Relaxed crystal structures

K5SbTe (P4/mmm), relaxed in PBE:
{"group": "P4/mmm", "cell": {"a": 5.845, "c": 8.693}, "sites": [["Sb", "1a", 0, 0, 0], ["Te", "1d", 0.5, 0.5, 0.5], ["K", "1c", 0.5, 0.5, 0], ["K", "4i", 0, 0.5, 0.2701]]}

K4CaSb2 (P-4m2), relaxed in PBE:
{"group": "P-4m2", "cell": {"a": 5.541, "c": 8.638}, "sites": [["Ca", "1a", 0, 0, 0], ["Sb", "2g", 0, 0.5, 0.2188], ["K", "2g", 0, 0.5, 0.7951], ["K", "1c", 0.5, 0.5, 0.5], ["K", "1d", 0, 0, 0.5]]}

K4CaSb2 (R-3m), relaxed in PBE:
{"group": "R-3m", "cell": {"a": 6.194, "c": 31.924}, "sites": [["K", "6c", 0, 0, 0.2057], ["K", "6c", 0, 0, 0.413], ["Ca", "3a", 0, 0, 0], ["Sb", "6c", 0, 0, 0.0934]]}

K4CaAs2 (P-4m2), relaxed in r2SCAN:
{"group": "P-4m2", "cell": {"a": 5.194, "c": 8.119}, "sites": [["Ca", "1a", 0, 0, 0], ["As", "2g", 0, 0.5, 0.2185], ["K", "2g", 0, 0.5, 0.7949], ["K", "1c", 0.5, 0.5, 0.5], ["K", "1d", 0, 0, 0.5]]}

K4BaAs2 (P-4m2), relaxed in PBE:
{"group": "P-4m2", "cell": {"a": 5.396, "c": 8.627}, "sites": [["Ba", "1a", 0, 0, 0], ["As", "2g", 0, 0.5, 0.2354], ["K", "2g", 0, 0.5, 0.7771], ["K", "1c", 0.5, 0.5, 0.5], ["K", "1d", 0, 0, 0.5]]}

K4MgAs2 (P-4m2), relaxed in PBE:
{"group": "P-4m2", "cell": {"a": 5.198, "c": 8.072}, "sites": [["Mg", "1a", 0, 0, 0], ["As", "2g", 0, 0.5, 0.2143], ["K", "2g", 0, 0.5, 0.805], ["K", "1c", 0.5, 0.5, 0.5], ["K", "1d", 0, 0, 0.5]]}

K3NaCaAs2 (P-4m2), relaxed in r2SCAN:
{"group": "P-4m2", "cell": {"a": 5.111, "c": 7.833}, "sites": [["Ca", "1a", 0, 0, 0], ["As", "2g", 0, 0.5, 0.2312], ["K", "2g", 0, 0.5, 0.7767], ["Na", "1c", 0.5, 0.5, 0.5], ["K", "1d", 0, 0, 0.5]]}
